Relaxed structures: Cmcm La3TaO7(100) on Fdd2 Ag2O3(010)

1 cell of La3TaO7(100) on 3 of Ag2O3(010), with [001] along [103]; the film is strained by +1.1% and −3.5% in the plane and +1.2% along its normal. The learned potential PET-MAD placed the film on the substrate, for up to three pairs of terminations. DFT then relaxed up to 6 Å on each side of the interface, with the rest of the substrate held and the rest of the film rigid, and the same atoms of each slab alone.

The interface (42 Ag, 24 La, 119 O and 8 Ta atoms), relaxed in r2SCAN+rVV10:
193
Lattice="-5.4313 -5.2388 0 5.4313 -5.2388 0 0 0 57.6" pbc="T T F"
O -1.008 -7.849 6.716
O 2.613 -7.849 6.716
O 0.802 -2.61 6.716
Ag -2.392 -6.54 7.187
Ag 1.229 -6.54 7.187
Ag -0.582 -1.301 7.187
O -3.829 -5.215 7.462
O -0.208 -5.215 7.462
O 3.413 -5.215 7.462
Ag -0.824 -9.043 8.278
Ag -2.635 -3.804 8.278
Ag 0.986 -3.804 8.278
O 0.573 -7.695 8.863
O -1.238 -2.456 8.863
O 2.383 -2.456 8.863
O -2.232 -5.063 9.872
O 1.389 -5.063 9.872
O 5.01 -5.063 9.872
Ag -3.621 -6.485 10.358
Ag 0 -6.485 10.358
Ag 3.621 -6.485 10.358
O -1.263 -7.86 10.983
O 2.358 -7.86 10.983
O 0.548 -2.621 10.983
Ag -0.022 -9.259 11.568
Ag -1.832 -4.02 11.568
Ag 1.789 -4.02 11.568
O -4.035 -5.419 12.026
O -0.414 -5.419 12.026
O 3.207 -5.419 12.026
O 0.492 -8.039 13.125
O -1.319 -2.8 13.125
O 2.302 -2.8 13.125
Ag -0.901 -6.622 13.586
Ag 2.72 -6.622 13.586
Ag 0.909 -1.383 13.586
O -2.153 -5.239 14.188
O 1.468 -5.239 14.188
O 5.089 -5.239 14.188
Ag 0.909 -9.094 14.79
Ag -0.901 -3.855 14.79
Ag 2.72 -3.855 14.79
O -1.319 -7.678 15.251
O 2.302 -7.678 15.251
O 0.492 -2.439 15.251
O -4.035 -5.058 16.35
O -0.414 -5.058 16.35
O 3.207 -5.058 16.35
Ag -1.806 -6.475 16.811
Ag 1.815 -6.475 16.811
Ag 0.004 -1.236 16.811
O 0.562 -7.858 17.413
O -1.248 -2.619 17.413
O 2.373 -2.619 17.413
Ag -3.617 -4.003 18.015
Ag 0.004 -4.003 18.015
Ag 3.625 -4.003 18.015
O -2.224 -5.419 18.476
O 1.397 -5.419 18.476
O 5.018 -5.419 18.476
O -1.319 -8.039 19.575
O 2.302 -8.039 19.575
O 0.492 -2.8 19.575
Ag -2.712 -6.622 20.036
Ag 0.909 -6.622 20.036
Ag -0.901 -1.384 20.036
O -3.964 -5.239 20.638
O -0.343 -5.239 20.638
O 3.278 -5.239 20.638
Ag -0.901 -9.094 21.239
Ag -2.712 -3.855 21.239
Ag 0.909 -3.855 21.239
O 0.492 -7.678 21.701
O -1.319 -2.439 21.701
O 2.302 -2.439 21.701
O -2.224 -5.058 22.8
O 1.397 -5.058 22.8
O 5.018 -5.058 22.8
Ag -3.639 -6.469 23.282
Ag 0.009 -6.475 23.251
Ag 3.639 -6.484 23.255
O 0.535 -2.624 23.849
O 2.396 -7.864 23.9
O -1.245 -7.845 23.881
Ag 0.005 -9.236 24.462
Ag -1.79 -4.032 24.474
Ag 1.797 -3.993 24.464
O -0.38 -5.398 24.899
O 3.245 -5.446 24.912
O -4.139 -5.446 24.986
O 0.5 -8.102 26.05
O 2.18 -2.691 26.012
O -1.28 -2.944 26.103
Ag 2.738 -6.769 26.426
Ag -0.826 -6.567 26.458
Ag 0.684 -1.411 26.559
O 1.69 -5.216 26.969
O -2.189 -5.281 27.221
Ag 3.248 -3.94 27.224
O 4.888 -5.224 27.617
Ag 0.872 -9.039 27.879
O -1.175 -7.645 28.028
Ag -1.02 -3.84 27.953
O 2.257 -7.66 28.151
O 0.482 -2.505 28.233
La -2.974 -6.505 29.315
La 1.46 -5.517 29.413
O -4.19 -4.522 29.723
O -1.023 -4.839 29.848
O 2.823 -3.622 30.181
O 3.221 -6.498 30.315
O 0.348 -7.139 30.831
O 0.701 -1.947 30.947
La 4.762 -5.132 31.337
La -2.863 -3.117 31.48
O -2.373 -6.545 31.758
Ta -0.561 -5.864 31.927
O 1.088 -4.78 31.856
Ta 1.941 -3.032 31.89
O -1.416 -4.352 32.94
O -4.442 -4.389 33.04
O 3.487 -3.789 32.966
O 3.404 -6.78 33.155
O -0.095 -6.586 33.557
O 1.205 -2.626 33.618
La -3.022 -5.862 34.307
La 1.951 -5.329 34.317
La -0.277 -8.567 34.826
La -0.861 -2.746 34.821
O -1.775 -7.123 35.909
O 0.633 -4.194 35.912
O 1.368 -7.096 35.98
O 3.659 -4.919 35.977
O -2.516 -4.212 35.975
O 0.632 -1.155 35.977
O 0.388 -9.181 37.386
Ta 2.147 -8.275 37.383
La -0.574 -5.657 37.385
Ta 4.864 -5.657 37.385
La 2.144 -3.038 37.385
O -1.528 -2.135 37.384
O 1.369 -7.097 38.791
O 3.658 -4.923 38.795
O -2.511 -4.213 38.791
O 0.636 -1.159 38.788
O -1.775 -7.123 38.857
O 0.629 -4.192 38.858
La -0.277 -8.566 39.943
La -0.863 -2.744 39.946
La -2.993 -5.948 40.476
La 1.855 -5.365 40.471
O 0.199 -6.831 41.625
O 3.348 -6.813 41.562
O -4.491 -4.503 41.559
O -1.347 -4.477 41.63
O 3.348 -3.774 41.626
O 0.943 -2.3 41.627
La 2.142 -8.276 43.035
O -2.328 -6.562 43.036
Ta -0.569 -5.655 43.033
La 4.86 -5.658 43.035
O 1.188 -4.754 43.033
Ta 2.148 -3.038 43.034
O 0.205 -6.833 44.44
O -1.346 -4.478 44.441
O 3.352 -3.778 44.438
O 0.942 -2.303 44.444
O 3.345 -6.811 44.508
O -4.491 -4.503 44.507
La -2.992 -5.946 45.593
La 1.853 -5.364 45.596
La -0.342 -8.508 46.096
La -0.796 -2.808 46.093
O 1.361 -7.093 47.185
O 3.64 -4.927 47.201
O -2.514 -4.213 47.19
O 0.634 -1.119 47.168
O -1.815 -7.116 47.322
O 0.672 -4.199 47.324
Ta 2.147 -8.264 48.539
Ta 4.869 -5.653 48.527
O 0.387 -9.174 48.562
O -1.525 -2.129 48.551
La -0.578 -5.656 48.867
La 2.152 -3.048 48.942
O 1.337 -7.164 49.982
O 3.783 -4.892 50.023
O -2.49 -4.115 50.001
O 0.553 -1.216 49.976
O -1.55 -7.303 50.315
O 0.412 -4.02 50.314
La -0.089 -8.705 50.909
La -1.024 -2.594 50.901

The strained slab of Cmcm La3TaO7(100) alone (24 La, 56 O and 8 Ta atoms), relaxed in r2SCAN+rVV10:
88
Lattice="-5.4313 -5.2388 0 5.4313 -5.2388 0 0 0 34.56" pbc="T T F"
La -2.68 -5.877 6.566
La 1.793 -5.025 6.56
O 3.023 -6.65 7.071
O -4.35 -4.713 7.105
O -0.007 -6.356 7.225
O 1.39 -2.432 7.194
O -1.585 -4.226 7.809
O 3.498 -3.996 7.831
La -0.522 -0.75 8.489
La 1.757 -8.146 8.56
O -2.319 -6.477 8.893
O 1.2 -4.678 8.915
Ta -0.592 -5.457 8.957
Ta 2.269 -2.99 8.955
O 0.78 -2.208 10.03
O 0.222 -6.893 10.072
O 3.272 -6.843 10.131
O -4.63 -4.513 10.138
O -1.167 -4.625 10.57
O 3.115 -3.452 10.595
La -3.119 -5.897 11.376
La 1.837 -5.399 11.388
La -0.322 -8.522 11.89
La -0.905 -2.701 11.885
O -1.819 -7.077 12.973
O 1.324 -7.051 13.044
O 3.614 -4.874 13.041
O -2.561 -4.167 13.039
O 0.588 -4.149 12.977
O 0.588 -1.11 13.041
Ta 2.102 -8.23 14.448
La -0.618 -5.612 14.449
Ta 4.819 -5.612 14.449
La 2.099 -2.993 14.449
O -1.572 -2.09 14.448
O 0.343 -9.136 14.45
O -1.819 -7.078 15.921
O 1.325 -7.052 15.855
O 3.613 -4.877 15.859
O -2.555 -4.168 15.855
O 0.585 -4.147 15.922
O 0.592 -1.114 15.852
La -0.321 -8.521 17.007
La -0.907 -2.699 17.011
La -3.037 -5.902 17.54
La 1.81 -5.32 17.535
O 3.304 -6.768 18.626
O -4.535 -4.458 18.623
O 0.155 -6.786 18.689
O -1.392 -4.431 18.694
O 3.303 -3.729 18.691
O 0.899 -2.254 18.691
La 2.098 -8.231 20.099
O -2.372 -6.517 20.1
Ta -0.613 -5.61 20.097
La 4.815 -5.613 20.099
O 1.144 -4.709 20.098
Ta 2.103 -2.993 20.099
O 0.16 -6.788 21.504
O -1.391 -4.432 21.505
O 3.307 -3.733 21.502
O 0.898 -2.258 21.509
O 3.301 -6.766 21.572
O -4.535 -4.458 21.571
La -3.037 -5.901 22.657
La 1.809 -5.319 22.66
La -0.387 -8.463 23.16
La -0.841 -2.762 23.157
O 1.316 -7.048 24.249
O 0.59 -1.074 24.232
O 3.595 -4.882 24.266
O -2.558 -4.168 24.254
O -1.86 -7.071 24.386
O 0.628 -4.154 24.389
O 0.343 -9.128 25.626
Ta 2.103 -8.219 25.604
Ta 4.825 -5.607 25.591
O -1.57 -2.084 25.616
La -0.622 -5.611 25.931
La 2.108 -3.003 26.006
O 1.293 -7.119 27.046
O 0.509 -1.171 27.04
O 3.738 -4.847 27.087
O -2.535 -4.07 27.065
O -1.594 -7.258 27.379
O 0.368 -3.975 27.378
La -0.133 -8.66 27.973
La -1.069 -2.549 27.965
